Relaxed structures from a DFT study of randomly placed Al atoms on Ti sites in Ti (P63/mmc); 6.2 per 100 lattice sites

They can include metastable forms, forms that only their symmetry keeps from distorting, and reference structures, such as a clean host or a free molecule. Many lattices were held, and may come from another functional. Learned potentials proposed many of the starting structures, and made any amorphous part.

A periodic cell (12 Al and 180 Ti atoms), relaxed in PBEsol with the lattice free:
192
Lattice="11.5763 0.0069 9.1793 -5.7858 -9.9791 9.169 5.7999 -10.0173 -9.2015" pbc="T T T"
Ti 4.375 -9.181 -5.762
Ti 5.778 -11.697 -5.743
Ti 7.253 -9.184 -5.743
Ti 2.897 -13.331 -3.53
Ti 7.233 -10.917 -3.482
Ti 2.932 -8.391 -3.476
Ti 8.724 -8.396 -3.465
Ti 5.757 -13.353 -3.43
Ti 10.157 -10.87 -3.436
Ti 4.421 -10.815 -3.437
Ti 5.8 -8.303 -3.45
Ti 4.381 -5.838 -3.448
Al 2.901 -16.626 -1.176
Ti 1.499 -14.121 -1.164
Ti 4.317 -14.103 -1.181
Ti 7.258 -14.115 -1.178
Al 5.816 -11.669 -1.157
Ti 8.706 -11.653 -1.172
Ti 2.917 -11.641 -1.193
Ti 11.606 -11.642 -1.17
Al 1.499 -9.158 -1.155
Ti 7.207 -9.192 -1.184
Al 10.124 -9.216 -1.151
Ti 13.052 -9.195 -1.172
Ti 8.666 -6.758 -1.155
Ti 2.896 -6.725 -1.174
Al 5.789 -6.678 -1.16
Ti 1.442 -4.171 -1.15
Ti 4.359 -9.177 -1.139
Ti 4.354 -4.17 -1.136
Ti -0.004 -18.322 1.136
Ti 2.91 -18.285 1.108
Ti 1.483 -15.795 1.109
Ti 4.361 -15.809 1.091
Ti 7.198 -15.803 1.102
Ti -0.013 -13.308 1.145
Al 5.812 -13.32 1.105
Ti 8.739 -13.323 1.13
Ti 11.58 -13.347 1.102
Ti 4.39 -10.881 1.14
Ti 7.258 -10.876 1.13
Al 10.167 -10.854 1.12
Ti 1.425 -10.801 1.126
Ti 15.939 -10.813 1.097
Ti 8.708 -8.432 1.139
Ti 11.604 -8.414 1.133
Ti 0.023 -8.309 1.113
Ti 5.827 -8.304 1.124
Ti 14.477 -8.328 1.132
Ti 4.34 -5.889 1.098
Ti 10.148 -5.884 1.132
Ti 1.489 -5.824 1.136
Ti 7.219 -5.824 1.124
Ti 2.906 -3.333 1.144
Ti 5.827 -3.316 1.148
Ti 2.872 -13.265 1.166
Ti 13.067 -10.851 1.158
Ti 2.918 -8.407 1.178
Ti 0.014 -3.305 1.178
Ti 1.45 -0.799 1.163
Ti 4.334 -19.168 3.433
Ti 0.014 -16.663 3.416
Ti 5.764 -16.673 3.44
Ti 8.662 -16.663 3.402
Ti 2.89 -16.639 3.381
Ti 10.146 -14.181 3.447
Ti 13.043 -14.189 3.404
Ti -1.452 -14.128 3.435
Ti 1.419 -14.144 3.45
Ti 4.347 -14.123 3.395
Ti 7.233 -14.139 3.403
Ti -0.001 -11.671 3.44
Ti 5.817 -11.669 3.397
Ti 11.619 -11.675 3.414
Ti 14.536 -11.658 3.43
Ti 2.896 -11.579 3.423
Ti 8.738 -11.623 3.43
Ti 1.423 -9.159 3.407
Ti 4.379 -9.153 3.434
Ti 7.222 -9.153 3.443
Ti 10.199 -9.176 3.396
Ti -1.441 -9.128 3.429
Ti 2.895 -6.662 3.443
Ti 8.698 -6.662 3.417
Ti 14.502 -6.655 3.429
Ti 0.013 -6.623 3.411
Ti 5.786 -6.633 3.403
Al -1.433 -4.157 3.435
Ti 1.436 -4.182 3.449
Ti 4.378 -4.207 3.411
Al 7.25 -4.18 3.43
Ti 2.912 -1.685 3.437
Ti 5.819 -1.683 3.438
Ti 13.054 -9.148 3.47
Ti 11.601 -6.713 3.458
Ti 10.124 -4.24 3.458
Ti 5.767 -18.357 5.741
Ti 8.665 -18.315 5.698
Ti 13 -15.855 5.737
Ti 1.434 -15.842 5.718
Ti 4.3 -15.81 5.681
Ti 7.207 -15.824 5.71
Ti 10.121 -15.844 5.717
Ti -2.868 -13.278 5.729
Al -0.01 -13.335 5.735
Ti 2.858 -13.3 5.713
Ti 5.773 -13.332 5.689
Ti 8.662 -13.337 5.724
Ti 11.593 -13.318 5.726
Ti 1.446 -10.866 5.727
Ti -1.464 -10.832 5.724
Ti 4.355 -10.835 5.742
Ti 7.224 -10.849 5.723
Ti 10.134 -10.845 5.679
Ti 13.028 -10.809 5.731
Ti 2.905 -8.359 5.724
Ti -2.885 -8.272 5.749
Ti 0.009 -8.338 5.693
Ti 5.794 -8.332 5.729
Ti 8.701 -8.347 5.69
Ti 4.339 -5.868 5.749
Ti -1.489 -5.784 5.722
Ti 7.278 -5.842 5.723
Ti 13.052 -5.794 5.701
Ti 2.939 -3.362 5.71
Ti 5.829 -3.357 5.726
Ti 8.698 -3.364 5.723
Ti 11.597 -3.298 5.717
Ti 7.267 -0.838 5.732
Ti 11.633 -8.324 5.757
Ti 1.465 -5.853 5.768
Ti 10.21 -5.883 5.766
Ti 10.136 -19.132 7.979
Ti 5.748 -16.699 8.005
Ti 11.604 -16.651 8.014
Ti 8.666 -16.639 8.005
Ti 4.29 -14.205 7.985
Ti 7.205 -14.155 8.012
Ti 1.418 -14.141 8.034
Ti 10.15 -14.142 8.016
Ti -0.021 -11.671 8.005
Ti 2.927 -11.652 8.041
Ti 5.773 -11.653 8.021
Ti -2.922 -11.609 8.048
Ti 8.694 -11.642 8.012
Ti 11.581 -11.588 8.017
Ti 4.351 -9.173 8.029
Ti -4.364 -9.085 8.025
Ti -1.453 -9.117 8.022
Ti 1.415 -9.139 7.984
Ti 7.283 -9.123 8.005
Ti 10.175 -9.134 8.005
Ti -0.046 -6.659 7.997
Ti 2.887 -6.67 8.041
Ti 5.799 -6.664 8.016
Ti 8.765 -6.669 8.018
Al 11.641 -6.644 8.027
Ti 4.352 -4.174 8.006
Ti 7.264 -4.162 7.999
Ti 8.684 -1.678 8.025
Ti 11.582 -1.64 8.022
Ti 10.175 -4.14 8.054
Ti 7.226 -15.837 10.302
Ti 10.135 -15.802 10.301
Ti 2.904 -13.344 10.325
Ti 5.721 -13.32 10.303
Ti 8.657 -13.319 10.297
Ti -1.428 -10.797 10.325
Ti 1.456 -10.765 10.282
Al 4.325 -10.829 10.311
Ti 7.177 -10.808 10.304
Ti 10.109 -10.822 10.341
Ti 2.884 -8.351 10.307
Ti 5.772 -8.362 10.308
Ti 0.017 -8.304 10.337
Ti 8.678 -8.324 10.343
Ti 7.23 -5.851 10.286
Ti 4.326 -5.831 10.316
Ti 10.196 -5.813 10.311
Ti 8.712 -3.347 10.329
Ti 7.23 -14.13 12.587
Ti 2.876 -11.667 12.576
Ti 5.739 -11.625 12.59
Ti 8.624 -11.622 12.587
Ti 4.305 -9.17 12.59
Ti 1.405 -9.128 12.636
Ti 7.248 -9.114 12.628
Ti 5.773 -6.658 12.598
Ti 8.685 -6.59 12.637
Ti 4.32 -10.823 14.871
Ti 7.226 -10.778 14.901
Ti 5.744 -8.323 14.878

A periodic cell (12 Al and 180 Ti atoms), relaxed in PBEsol with the lattice free:
192
Lattice="-8.6554 10.0067 -4.5788 -2.8965 5.0195 13.7929 11.5554 10.0199 0.0004" pbc="T T T"
Ti -7.214 9.125 -3.426
Ti -5.783 11.688 -3.435
Ti -2.881 11.686 -3.427
Ti -4.317 14.194 -3.428
Ti -1.435 14.167 -3.41
Ti -0.012 16.67 -3.433
Ti 2.878 16.674 -3.405
Ti 1.499 19.188 -3.404
Ti 1.446 5.897 -1.151
Ti -2.91 8.321 -1.176
Ti 2.902 8.432 -1.157
Ti -4.325 10.819 -1.154
Al 4.348 10.843 -1.152
Ti 7.235 10.858 -1.162
Ti 8.645 13.367 -1.152
Ti 4.35 15.819 -1.152
Al -4.358 5.808 -1.114
Ti -1.503 5.814 -1.137
Ti -5.744 8.293 -1.143
Ti -0.017 8.394 -1.146
Ti -7.253 10.794 -1.14
Ti -1.429 10.838 -1.142
Al 1.458 10.837 -1.148
Ti -5.769 13.334 -1.127
Ti -2.886 13.335 -1.104
Ti 0.053 13.332 -1.133
Ti 5.685 13.337 -1.13
Ti 2.88 13.373 -1.137
Ti -1.452 15.843 -1.122
Ti 1.424 15.904 -1.086
Ti 0.036 18.339 -1.112
Al 2.927 18.331 -1.119
Ti 0.006 1.687 1.136
Ti -0.052 6.672 1.131
Ti 2.862 6.718 1.144
Ti 5.781 6.694 1.149
Ti -5.78 11.624 1.122
Ti 0.057 11.663 1.142
Ti 2.889 11.661 1.125
Ti 5.755 11.683 1.143
Ti 8.653 11.703 1.128
Ti -2.92 16.705 1.15
Ti -1.428 4.148 1.154
Ti 1.457 4.2 1.16
Ti -2.97 6.712 1.16
Ti -7.227 9.133 1.18
Ti -4.315 9.203 1.162
Ti -1.499 9.166 1.157
Ti 1.398 9.188 1.176
Ti 4.376 9.181 1.163
Ti 7.27 9.184 1.177
Ti -8.657 11.701 1.203
Ti -2.878 11.701 1.176
Ti -7.22 14.164 1.184
Ti -4.315 14.165 1.181
Ti -1.446 14.16 1.174
Ti 1.439 14.207 1.187
Ti 4.301 14.188 1.177
Ti 7.15 14.192 1.164
Ti -0.057 16.69 1.202
Ti 2.917 16.719 1.19
Al 5.778 16.677 1.16
Ti -1.439 19.21 1.163
Ti 1.469 19.176 1.159
Al -4.353 5.846 3.435
Ti -1.491 5.816 3.434
Ti 1.419 5.832 3.442
Ti 4.31 5.836 3.437
Ti -0.022 8.322 3.427
Ti 2.878 8.346 3.446
Ti 4.318 10.833 3.398
Ti 10.13 10.849 3.445
Ti -1.392 10.883 3.444
Ti 1.455 10.889 3.442
Ti 7.215 10.858 3.429
Ti 2.942 13.383 3.446
Ti 8.658 13.402 3.438
Ti 1.423 15.878 3.444
Ti 0.01 3.321 3.479
Ti -5.714 8.341 3.463
Ti 5.782 8.348 3.457
Ti -2.891 8.375 3.488
Ti -7.2 10.847 3.47
Ti -4.315 10.874 3.47
Al -8.65 13.329 3.485
Ti -5.771 13.282 3.463
Al -2.872 13.34 3.469
Ti -0.001 13.342 3.455
Ti 5.767 13.339 3.466
Ti -4.321 15.829 3.47
Ti -1.498 15.836 3.47
Ti 4.355 15.846 3.463
Ti -2.894 18.347 3.454
Ti -0.006 18.366 3.475
Ti 2.88 18.38 3.463
Ti 1.43 20.891 3.46
Ti -2.889 6.671 5.735
Ti -0.021 6.709 5.73
Ti 2.869 6.671 5.748
Ti 1.416 9.215 5.738
Ti 4.3 9.206 5.739
Al 0.024 11.727 5.741
Ti 2.912 11.74 5.735
Ti 5.73 11.695 5.732
Ti 8.625 11.698 5.718
Ti 1.49 14.192 5.741
Al 4.363 14.22 5.744
Ti 5.823 16.695 5.745
Ti -1.398 4.163 5.778
Ti -4.322 9.216 5.796
Ti -1.392 9.232 5.751
Ti -5.763 11.648 5.817
Ti -8.679 11.665 5.768
Ti -2.855 11.716 5.764
Ti -10.094 14.18 5.765
Ti -7.226 14.166 5.757
Ti -4.329 14.172 5.752
Ti -1.461 14.181 5.77
Ti 7.238 14.245 5.759
Ti -5.787 16.688 5.762
Ti -2.89 16.722 5.796
Ti -0.002 16.681 5.77
Ti 2.885 16.666 5.752
Ti -4.326 19.199 5.775
Ti -1.458 19.189 5.761
Ti 1.434 19.205 5.775
Ti 4.342 19.164 5.763
Ti -0.017 21.685 5.789
Ti -1.408 5.829 8.048
Ti 1.417 5.805 8.045
Ti 2.874 8.344 8.045
Ti -2.818 8.368 8.023
Ti 7.203 10.849 8.036
Ti -1.405 10.905 8.042
Ti 1.442 10.891 8.029
Ti -8.668 13.33 8.016
Ti 8.691 13.345 8.047
Ti -2.914 13.376 8.044
Ti 0.035 13.369 8.034
Ti 2.974 13.396 8.038
Ti 5.8 13.353 8.006
Ti 4.378 15.873 8.033
Ti -1.473 20.879 8.048
Ti -5.773 8.337 8.056
Ti 0.028 8.338 8.069
Ti -7.192 10.821 8.062
Ti 4.318 10.825 8.061
Ti -4.288 10.863 8.081
Ti -5.792 13.348 8.064
Ti -7.221 15.855 8.06
Ti -4.339 15.866 8.07
Ti -1.434 15.881 8.09
Ti 1.43 15.853 8.072
Ti 7.258 15.906 8.064
Ti -5.782 18.371 8.065
Ti -2.885 18.383 8.086
Ti -0.002 18.377 8.066
Ti 2.853 18.383 8.055
Ti 1.43 20.85 8.072
Ti 0.003 23.372 8.095
Ti -2.88 6.714 10.347
Ti -4.306 9.133 10.336
Ti 0.006 11.744 10.327
Ti 2.891 11.727 10.34
Ti 5.761 11.702 10.333
Ti -7.26 14.2 10.323
Ti -4.378 14.178 10.333
Ti -1.467 14.203 10.328
Ti 1.512 14.214 10.324
Ti 4.418 14.215 10.308
Al 5.769 16.721 10.345
Ti 0.005 6.721 10.375
Ti -1.43 9.235 10.353
Ti 1.449 9.243 10.351
Ti -8.618 11.646 10.37
Ti -5.811 11.627 10.367
Ti -2.915 11.702 10.364
Ti 7.22 14.206 10.353
Ti -2.853 16.688 10.372
Ti 0.026 16.69 10.377
Ti 2.88 16.707 10.352
Al 1.436 19.186 10.363
Ti 4.297 19.181 10.371
Ti -1.414 19.259 10.36
Ti 1.425 10.92 12.645
Ti 4.3 10.866 12.647
Ti 2.924 13.429 12.64
Ti 7.192 15.899 12.636
Ti -1.459 5.839 12.651
Ti -2.858 8.392 12.657
Ti -0.006 8.391 12.656
Ti 5.788 13.356 12.663

A periodic cell (12 Al and 180 Ti atoms), relaxed in PBEsol with the lattice free:
192
Lattice="1.4422 -2.4869 13.7869 -13.0208 -7.5088 -0.0044 7.2149 -12.4844 -4.6049" pbc="T T T"
Ti -2.92 -18.335 -3.452
Ti -1.465 -15.833 -3.469
Ti 5.747 -13.291 -3.454
Ti 4.357 -10.852 -3.465
Ti -5.802 -18.307 -3.443
Ti -4.342 -15.84 -3.426
Ti 1.463 -15.82 -3.449
Ti 0.056 -13.308 -3.422
Al 2.895 -13.348 -3.443
Ti -4.342 -19.188 -1.171
Ti -2.91 -16.657 -1.152
Ti -0.027 -16.706 -1.192
Ti -7.282 -14.15 -1.18
Ti -1.379 -14.129 -1.167
Ti 4.313 -14.149 -1.157
Ti -8.705 -11.685 -1.171
Ti 2.937 -11.67 -1.181
Ti -5.773 -11.646 -1.185
Ti -2.919 -11.645 -1.157
Ti -7.242 -9.177 -1.152
Ti -4.352 -9.174 -1.153
Ti -1.44 -9.157 -1.156
Ti 4.374 -9.196 -1.187
Ti -2.901 -6.657 -1.167
Ti -0.004 -6.673 -1.157
Ti 2.908 -6.657 -1.155
Ti 1.399 -4.153 -1.169
Ti -5.772 -16.628 -1.147
Ti -4.312 -14.172 -1.149
Ti 1.485 -14.113 -1.12
Ti 5.834 -11.654 -1.104
Ti -0.006 -11.642 -1.12
Ti 1.466 -9.166 -1.145
Al -4.341 -15.797 1.138
Ti -1.442 -15.751 1.112
Ti 1.376 -15.823 1.118
Al -8.68 -13.34 1.133
Ti -5.837 -13.342 1.12
Ti -2.865 -13.315 1.148
Al 0.001 -13.308 1.145
Ti -10.156 -10.894 1.136
Ti -7.217 -10.88 1.138
Ti -1.474 -10.839 1.141
Ti -2.888 -8.294 1.103
Ti 2.94 -8.328 1.143
Ti -7.273 -5.9 1.128
Ti 1.476 -5.854 1.131
Ti -4.416 -5.836 1.122
Ti -5.744 -18.309 1.179
Ti -2.947 -18.337 1.157
Ti -7.238 -15.812 1.15
Ti 2.883 -13.258 1.154
Ti 5.75 -13.317 1.18
Ti -4.318 -10.862 1.153
Ti 1.468 -10.838 1.154
Ti 4.36 -10.803 1.152
Ti -11.608 -8.376 1.153
Ti -8.709 -8.382 1.16
Ti -5.782 -8.347 1.154
Ti 0.018 -8.33 1.162
Ti -1.404 -5.842 1.151
Ti -2.923 -3.383 1.156
Ti -0.063 -3.355 1.156
Al -1.501 -19.145 3.438
Ti -5.742 -16.657 3.43
Ti -2.861 -16.596 3.389
Ti 2.805 -16.611 3.442
Ti 7.202 -14.212 3.41
Ti -4.35 -14.136 3.406
Ti 1.435 -14.129 3.436
Ti -8.666 -11.677 3.426
Al -2.867 -11.66 3.435
Ti 0.014 -11.685 3.427
Ti -10.128 -9.215 3.445
Ti -7.214 -9.17 3.434
Ti -4.268 -9.15 3.424
Ti -1.469 -9.159 3.408
Ti -5.811 -6.615 3.449
Ti -2.946 -6.592 3.391
Ti 2.906 -6.618 3.416
Al -1.486 -4.191 3.448
Ti -4.371 -19.203 3.47
Ti -0.061 -16.678 3.454
Ti -7.271 -14.144 3.46
Ti -1.39 -14.112 3.458
Ti 4.325 -14.132 3.467
Ti -5.719 -11.663 3.461
Ti 2.924 -11.608 3.473
Ti 5.816 -11.618 3.463
Ti 1.398 -9.128 3.45
Ti 4.321 -9.141 3.455
Ti -8.707 -6.69 3.462
Ti -0.018 -6.621 3.468
Al -4.361 -4.163 3.454
Ti 1.418 -4.168 3.451
Ti -0.079 -1.729 3.454
Ti -4.418 -20.839 5.744
Al -5.797 -18.304 5.735
Ti -2.916 -18.281 5.709
Ti -0.058 -18.327 5.734
Ti -4.302 -15.839 5.683
Ti 1.413 -15.805 5.737
Ti -8.682 -13.351 5.732
Ti -2.924 -13.294 5.721
Ti 0.022 -13.311 5.743
Ti 2.904 -13.316 5.75
Ti 5.793 -13.295 5.742
Ti -10.136 -10.85 5.743
Ti -7.232 -10.796 5.709
Ti -4.292 -10.808 5.716
Ti -1.429 -10.815 5.709
Ti 1.404 -10.821 5.75
Ti -11.629 -8.384 5.701
Ti -8.698 -8.319 5.744
Ti -5.758 -8.316 5.699
Al -0.049 -8.331 5.722
Ti 2.805 -8.309 5.713
Ti -2.856 -8.237 5.729
Al -1.517 -5.801 5.715
Ti -0.033 -3.428 5.737
Ti -7.26 -15.831 5.756
Ti -1.45 -15.777 5.774
Ti 4.313 -15.817 5.756
Ti -5.833 -13.371 5.752
Ti 4.352 -10.773 5.763
Ti 1.455 -5.853 5.774
Ti -7.323 -5.847 5.76
Ti -4.426 -5.783 5.773
Ti -2.959 -3.324 5.765
Ti -4.354 -19.119 8.034
Ti -1.484 -19.136 8.016
Ti -5.796 -16.63 8.009
Ti 0.014 -16.636 8.05
Al -7.249 -14.156 8.035
Ti -4.379 -14.18 8.017
Ti 7.24 -14.152 8.04
Ti -1.465 -14.137 8.035
Ti 1.422 -14.137 8.027
Ti -5.818 -11.661 8.013
Ti -2.911 -11.652 7.999
Ti -8.64 -11.643 8.022
Ti 2.887 -11.643 8.04
Ti 5.793 -11.615 8.02
Ti -1.454 -9.191 8.044
Ti -10.142 -9.137 8.037
Ti -7.229 -9.113 8.032
Ti -4.343 -9.142 8.014
Ti 1.386 -9.109 8.018
Ti -5.852 -6.679 8.039
Ti -0.078 -6.661 7.999
Ti -1.467 -4.181 7.992
Ti -2.868 -16.644 8.058
Ti 2.896 -16.633 8.056
Ti 4.347 -14.161 8.062
Ti -0.035 -11.67 8.057
Ti 4.268 -9.103 8.059
Ti 2.916 -6.659 8.06
Ti -2.96 -6.602 8.05
Ti 1.466 -4.159 8.068
Ti -5.791 -18.298 10.294
Ti -7.257 -15.808 10.336
Ti -4.322 -15.845 10.35
Ti -8.685 -13.329 10.319
Ti -5.834 -13.34 10.323
Ti -2.913 -13.329 10.312
Ti 2.883 -13.339 10.341
Ti -10.132 -10.831 10.34
Ti -4.357 -10.846 10.312
Ti -1.466 -10.846 10.334
Ti 1.437 -10.826 10.329
Ti 4.341 -10.83 10.344
Ti -8.722 -8.29 10.328
Ti -2.901 -8.341 10.318
Ti -0.027 -8.326 10.312
Ti -4.387 -5.811 10.347
Ti -1.465 -5.823 10.31
Ti 1.405 -5.841 10.326
Ti -0.038 -3.345 10.33
Ti -1.434 -15.824 10.358
Ti -0.004 -13.336 10.355
Ti -7.253 -10.789 10.353
Ti -5.772 -8.326 10.357
Ti 2.849 -8.348 10.361
Ti -8.7 -11.679 12.636
Ti -10.131 -9.155 12.642
Ti -7.27 -9.155 12.628
Ti -4.356 -9.194 12.62
Ti -5.789 -6.658 12.646
Ti -2.915 -6.687 12.62
Ti -0.032 -6.651 12.632
Ti -1.466 -4.169 12.639
Ti 1.421 -4.165 12.635
